Relaxed structures from a DFT study of perovskite SrTiO3 with 1 Ga for Ti and 1 Ta for Ti in 8 formula units; lowest arrangement found, stress-free

They can include metastable forms, forms that only their symmetry keeps from distorting, and reference structures, such as a clean host or a free molecule. Many lattices were held, and may come from another functional. Learned potentials proposed many of the starting structures, and made any amorphous part.

A crystal, started in the perovskite structure (1 Ga, 24 O, 8 Sr, 1 Ta and 6 Ti atoms), loosely relaxed in PBEsol with the lattice free:
40
Lattice="7.7876 0.0008 0.0012 0.0008 7.8469 0.0018 0.0012 0.0018 7.7873" pbc="T T T"
O 1.673 1.925 0.021
O 6.162 1.963 0.031
Sr 3.904 4.011 0.013
Sr 7.778 4.006 0.002
O 2.079 5.901 0.037
O 5.746 5.857 0.023
Sr 3.907 7.782 0.01
Sr 7.775 7.78 0.003
O 3.937 1.937 1.681
O 0.013 5.861 1.841
Ti 5.808 1.982 1.881
O 1.993 3.892 1.93
Ti 1.949 5.914 1.949
Ti 5.846 5.906 1.942
O 1.969 0.004 1.983
Ti 1.901 1.988 1.959
O 5.863 3.91 1.983
O 5.889 7.834 1.955
O 3.928 5.885 2.063
O 0.048 1.962 2.258
O 5.586 1.935 3.93
O 2.289 1.981 3.898
Sr 3.918 4.008 3.869
Sr 7.778 4.006 3.881
O 1.85 5.849 3.867
O 5.969 5.888 3.897
Sr 3.913 7.781 3.871
Sr 7.78 7.776 3.877
O 0.014 1.922 5.556
O 3.942 5.845 5.733
O 2.002 0.004 5.821
Ta 1.963 1.959 5.842
Ti 5.84 1.989 5.788
O 5.887 3.893 5.848
Ga 1.96 5.882 5.842
Ti 5.851 5.917 5.836
O 5.827 0.005 5.881
O 1.933 3.908 5.876
O 7.771 5.906 5.963
O 3.924 1.984 6.172

A crystal, started in the perovskite structure (1 Ga, 24 O, 8 Sr, 1 Ta and 6 Ti atoms), loosely relaxed in PBEsol with the lattice free:
40
Lattice="7.8266 0.0078 0.0007 0.0078 7.8266 0.0007 0.0007 0.0007 7.7707" pbc="T T T"
O 1.9 1.721 0.008
O 5.673 5.826 0.006
O 2.225 6.093 0.005
O 1.982 3.922 1.712
O 0.016 5.877 1.711
Ti 1.952 1.972 1.917
O 3.876 1.955 1.892
Ga 5.867 1.98 1.948
Ta 1.961 5.886 1.947
Ti 5.867 5.894 1.931
O 5.885 7.808 1.892
O 0.039 1.982 2.012
O 5.866 3.971 2.015
O 1.938 0.003 2.197
O 3.924 5.89 2.198
Sr 3.961 0.108 3.893
Sr 7.757 0.101 3.896
O 5.816 1.917 3.92
O 2.021 2.173 3.906
Sr 3.959 3.88 3.889
Sr 7.732 3.861 3.887
O 1.753 5.621 3.9
O 6.125 5.946 3.902
O 3.943 5.86 5.609
O 1.976 7.803 5.615
O 0.015 1.953 5.78
Ti 1.943 2.039 5.819
Ti 5.856 1.992 5.833
O 5.897 3.93 5.776
Ti 1.902 5.944 5.83
Ti 5.814 5.905 5.802
O 3.917 1.959 5.898
O 5.888 7.832 5.894
O 1.978 3.905 6.07
O 0.044 5.879 6.064
Sr 3.988 0.113 7.761
Sr 7.747 0.087 7.759
O 5.93 2.031 7.751
Sr 3.969 3.887 7.758
Sr 7.743 3.883 7.761

A crystal, started in the perovskite structure (GaSr8TaTi6O24), relaxed in PBEsol with the lattice free:
{"group": "R3", "cell": {"a": 11.049, "c": 13.502}, "sites": [["Ga", "3a", 0, 0, 0.7495], ["O", "9b", 0.0042, 0.7674, 0.4915], ["O", "9b", 0.0072, 0.7384, 0.9919], ["O", "9b", 0.0572, 0.8916, 0.1632], ["O", "9b", 0.0733, 0.3987, 0.1703], ["O", "9b", 0.0794, 0.1689, 0.664], ["O", "9b", 0.1004, 0.4287, 0.6708], ["O", "9b", 0.1669, 0.0581, 0.3313], ["O", "9b", 0.1697, 0.0902, 0.8329], ["Sr", "3a", 0, 0, 0.5071], ["Sr", "3a", 0, 0, 0.9951], ["Sr", "9b", 0.0126, 0.5051, 0.4996], ["Sr", "9b", 0.1727, 0.3456, 0.3369], ["Ta", "3a", 0, 0, 0.2494], ["Ti", "9b", 0.1674, 0.8307, 0.5865], ["Ti", "9b", 0.1679, 0.8319, 0.0863]]}

A crystal, started in the perovskite structure (GaSr8TaTi6O24), relaxed in r2SCAN+rVV10 with the lattice free:
{"group": "R3", "cell": {"a": 11.059, "c": 13.518}, "sites": [["Ga", "3a", 0, 0, 0.7495], ["O", "9b", 0.0037, 0.7648, 0.4925], ["O", "9b", 0.0064, 0.7403, 0.9931], ["O", "9b", 0.0603, 0.8944, 0.1642], ["O", "9b", 0.0747, 0.4008, 0.1702], ["O", "9b", 0.0804, 0.1688, 0.6644], ["O", "9b", 0.0981, 0.427, 0.6708], ["O", "9b", 0.1667, 0.0609, 0.3319], ["O", "9b", 0.1693, 0.0888, 0.8332], ["Sr", "3a", 0, 0, 0.5067], ["Sr", "3a", 0, 0, 0.9941], ["Sr", "9b", 0.012, 0.5054, 0.4986], ["Sr", "9b", 0.1724, 0.3451, 0.3361], ["Ta", "3a", 0, 0, 0.2494], ["Ti", "9b", 0.1673, 0.8316, 0.5853], ["Ti", "9b", 0.1676, 0.8323, 0.0852]]}

A crystal, started in the perovskite structure (GaSr8TaTi6O24), relaxed in LDA with the lattice free:
{"group": "R-3", "cell": {"a": 10.947, "c": 13.358}, "sites": [["Ga", "3b", 0, 0, 0.5], ["O", "18f", 0.0052, 0.7684, 0.2431], ["O", "18f", 0.0081, 0.7386, 0.7434], ["O", "18f", 0.0557, 0.8893, 0.9157], ["O", "18f", 0.0793, 0.169, 0.4157], ["Sr", "6c", 0, 0, 0.2558], ["Sr", "18f", 0.013, 0.5057, 0.2481], ["Ta", "3a", 0, 0, 0], ["Ti", "9d", 0, 0.5, 0.5], ["Ti", "9e", 0, 0.5, 0]]}
